Relaxed surfaces of InTaSe2 (P-6m2)

Miller indices refer to the conventional cell with roughly a = 3.4 Å, c = 9.3 Å. A slab's termination, or an adsorbate's site, needn't be the most stable one. Unless it was free, the lattice is the bulk crystal's, which may come from another functional.

A (0001) slab with Se2Ta beyond the crystal's formula (1 In, 4 Se and 2 Ta atoms), relaxed in r2SCAN:
7
Lattice="3.4349 0 0 -1.7174 2.9747 0 0 0 27.5622" pbc="T T F"
Se 0 0 7.443
Ta 0 1.983 9.096
Se 0 0 10.763
In 0 0 13.781
Se 0 0 16.8
Ta 0 1.983 18.466
Se 0 0 20.119

A (0001) slab with In beyond the crystal's formula (2 In, 2 Se and 1 Ta atoms), relaxed in r2SCAN:
5
Lattice="3.4349 0 0 -1.7174 2.9747 0 0 0 24.2448" pbc="T T F"
In 0 0 7.608
Se 0 0 10.462
Ta 0 1.983 12.122
Se 0 0 13.782
In 0 0 16.636

A (0001) slab (4 In, 8 Se and 4 Ta atoms), relaxed in r2SCAN:
16
Lattice="3.4349 0 0 0 5.9494 0 0 0 33.5895" pbc="T T F"
In 0 1.667 8.317
Se 1.717 2.764 10.439
Se 0 5.672 10.403
Ta 0 1.708 12.102
Ta 1.717 4.751 12.108
Se 1.717 2.734 13.743
Se 0 5.71 13.775
In 1.717 2.771 16.795
In 0 5.75 16.795
Se 1.717 2.734 19.847
Se 0 5.71 19.814
Ta 0 1.708 21.487
Ta 1.717 4.751 21.482
Se 1.717 2.764 23.15
Se 0 5.672 23.186
In 0 1.667 25.272
